Relaxed surfaces of SiNi3 (Pm-3m)

Miller indices refer to the conventional cell with roughly a = 3.5 Å. A slab's termination, or an adsorbate's site, needn't be the most stable one. Unless it was free, the lattice is the bulk crystal's, which may come from another functional.

A (111) slab (21 Ni and 7 Si atoms), relaxed in r2SCAN:
28
Lattice="4.8995 0 0 2.4498 4.2431 0 0 0 25.9814" pbc="T T F"
Si 0 0 7.001
Ni 3.686 2.128 7.011
Ni 6.113 2.128 7.011
Ni 4.9 4.23 7.011
Ni 1.228 0.709 8.994
Ni 3.672 0.709 8.994
Ni 2.45 2.825 8.994
Si 4.9 2.829 8.973
Si 2.45 1.414 10.993
Ni 4.9 1.416 10.988
Ni 3.676 3.535 10.988
Ni 6.123 3.535 10.988
Si 0 0 12.991
Ni 2.45 0 12.991
Ni 1.225 2.122 12.991
Ni 3.675 2.122 12.991
Ni 1.226 0.708 14.993
Ni 3.673 0.708 14.993
Ni 2.45 2.827 14.993
Si 4.9 2.829 14.988
Si 2.45 1.414 17.008
Ni 4.9 1.418 16.987
Ni 3.678 3.534 16.987
Ni 6.121 3.534 16.987
Si 0 0 18.98
Ni 2.45 0.013 18.97
Ni 1.236 2.115 18.97
Ni 3.663 2.115 18.97

A (221) slab (54 Ni and 18 Si atoms), relaxed in r2SCAN:
72
Lattice="4.8995 0 0 0 14.6986 0 0 0 24.3735" pbc="T T F"
Ni 1.256 1.139 7.137
Ni 3.644 1.139 7.137
Ni 2.45 6.467 7.614
Si 2.45 13.824 7.634
Ni 0 13.852 7.628
Si 0 6.375 7.703
Ni 1.237 4.446 8.156
Ni 3.663 4.446 8.156
Ni 1.208 11.856 8.179
Ni 3.691 11.856 8.179
Si 2.45 2.47 8.69
Si 0 9.847 8.729
Ni 2.45 9.797 8.719
Ni 0 2.437 8.756
Ni 1.204 7.786 9.184
Ni 3.696 7.786 9.184
Ni 1.226 0.403 9.36
Ni 3.674 0.403 9.36
Si 2.45 5.716 9.838
Ni 0 5.686 9.902
Si 0 13.071 9.896
Ni 2.45 13.057 9.92
Ni 1.226 3.669 10.476
Ni 3.673 3.669 10.476
Ni 1.229 11.025 10.454
Ni 3.671 11.025 10.454
Ni 0 8.975 10.984
Si 2.45 8.966 10.976
Si 0 1.65 11.068
Ni 2.45 1.651 11.061
Ni 1.23 6.944 11.56
Ni 3.67 6.944 11.56
Ni 1.224 14.307 11.641
Ni 3.676 14.307 11.641
Si 0 4.9 12.187
Ni 2.45 4.9 12.187
Ni 0 12.249 12.187
Si 2.45 12.249 12.187
Ni 1.224 10.19 12.732
Ni 3.676 10.19 12.732
Ni 1.23 2.855 12.813
Ni 3.67 2.855 12.813
Si 0 8.149 13.306
Ni 2.45 8.148 13.312
Ni 0 0.824 13.39
Si 2.45 0.833 13.398
Ni 1.226 6.13 13.897
Ni 3.673 6.13 13.897
Ni 1.229 13.472 13.919
Ni 3.671 13.472 13.919
Ni 0 4.113 14.471
Si 2.45 4.083 14.536
Si 0 11.427 14.478
Ni 2.45 11.44 14.454
Ni 1.226 9.396 15.013
Ni 3.674 9.396 15.013
Ni 1.204 2.013 15.19
Ni 3.696 2.013 15.19
Ni 0 7.362 15.617
Si 0 14.65 15.645
Ni 2.45 0.002 15.654
Si 2.45 7.329 15.683
Ni 1.237 5.353 16.218
Ni 3.663 5.353 16.218
Ni 1.208 12.642 16.195
Ni 3.691 12.642 16.195
Si 0 3.424 16.67
Ni 0 10.646 16.746
Si 2.45 10.674 16.739
Ni 2.45 3.332 16.76
Ni 1.256 8.66 17.237
Ni 3.644 8.66 17.237

A (211) slab (48 Ni and 16 Si atoms), relaxed in r2SCAN:
64
Lattice="4.8995 0 0 0 12.0014 0 0 0 25.295" pbc="T T F"
Si 0 0.269 7.142
Ni 2.45 11.92 7.131
Ni 1.238 2.073 7.728
Ni 3.661 2.073 7.728
Ni 1.216 8.151 7.89
Ni 3.684 8.151 7.89
Ni 0 10.243 8.137
Si 2.45 4.055 8.44
Si 2.45 10.007 8.383
Ni 0 3.969 8.467
Ni 1.244 5.974 9.045
Ni 3.655 5.974 9.045
Ni 1.237 0.076 9.191
Ni 3.663 0.076 9.191
Si 0 2.041 9.826
Ni 2.45 2.092 9.82
Si 0 7.966 9.82
Ni 2.45 7.907 9.901
Ni 1.212 9.962 10.404
Ni 3.687 9.962 10.404
Ni 1.224 4.054 10.6
Ni 3.676 4.054 10.6
Si 2.45 5.999 11.226
Ni 0 6.071 11.183
Si 2.45 0.007 11.259
Ni 0 11.938 11.272
Ni 1.219 1.981 11.908
Ni 3.681 1.981 11.908
Ni 1.222 8.039 11.988
Ni 3.677 8.039 11.988
Si 0 9.997 12.618
Ni 2.45 10.065 12.558
Ni 2.45 3.937 12.737
Si 0 4.005 12.677
Ni 1.222 5.963 13.307
Ni 3.677 5.963 13.307
Ni 1.219 0.02 13.387
Ni 3.681 0.02 13.387
Si 2.45 1.993 14.036
Ni 0 2.064 14.023
Ni 0 7.93 14.112
Si 2.45 8.002 14.069
Ni 1.224 9.948 14.695
Ni 3.676 9.948 14.695
Ni 1.212 4.039 14.891
Ni 3.687 4.039 14.891
Ni 2.45 6.095 15.394
Si 0 6.036 15.475
Ni 2.45 11.91 15.475
Si 0 11.96 15.469
Ni 1.237 1.924 16.104
Ni 3.663 1.924 16.104
Ni 1.244 8.027 16.25
Ni 3.655 8.027 16.25
Ni 0 10.033 16.828
Si 2.45 3.994 16.912
Si 2.45 9.947 16.855
Ni 0 3.758 17.158
Ni 1.216 5.85 17.405
Ni 3.684 5.85 17.405
Ni 1.238 11.928 17.567
Ni 3.661 11.928 17.567
Si 0 1.731 18.153
Ni 2.45 2.081 18.164

A (110) slab (36 Ni and 12 Si atoms), relaxed in r2SCAN:
48
Lattice="4.8995 0 0 0 6.929 0 0 0 28.6786" pbc="T T F"
Ni 2.45 0 7.061
Si 0 0 7.193
Ni 1.235 1.714 8.235
Ni 3.665 1.714 8.235
Ni 1.235 5.215 8.235
Ni 3.665 5.215 8.235
Si 2.45 3.464 9.339
Si 2.45 0 9.437
Ni 0 3.464 9.405
Ni 0 0 9.53
Ni 1.226 1.754 10.667
Ni 3.673 1.754 10.667
Ni 1.226 5.175 10.667
Ni 3.673 5.175 10.667
Si 0 0 11.929
Ni 2.45 0 11.866
Si 0 3.464 11.871
Ni 2.45 3.464 11.893
Ni 1.227 1.731 13.114
Ni 3.673 1.731 13.114
Ni 1.227 5.198 13.114
Ni 3.673 5.198 13.114
Si 2.45 0 14.332
Ni 0 3.464 14.325
Si 2.45 3.464 14.346
Ni 0 0 14.354
Ni 1.227 1.734 15.564
Ni 3.673 1.734 15.564
Ni 1.227 5.195 15.564
Ni 3.673 5.195 15.564
Si 0 3.464 16.75
Si 0 0 16.808
Ni 2.45 0 16.786
Ni 2.45 3.464 16.813
Ni 1.226 1.711 18.012
Ni 3.673 1.711 18.012
Ni 1.226 5.218 18.012
Ni 3.673 5.218 18.012
Ni 0 3.464 19.148
Si 2.45 3.464 19.242
Ni 0 0 19.274
Si 2.45 0 19.34
Ni 1.235 1.751 20.444
Ni 3.665 1.751 20.444
Ni 1.235 5.178 20.444
Ni 3.665 5.178 20.444
Si 0 3.464 21.485
Ni 2.45 3.464 21.617
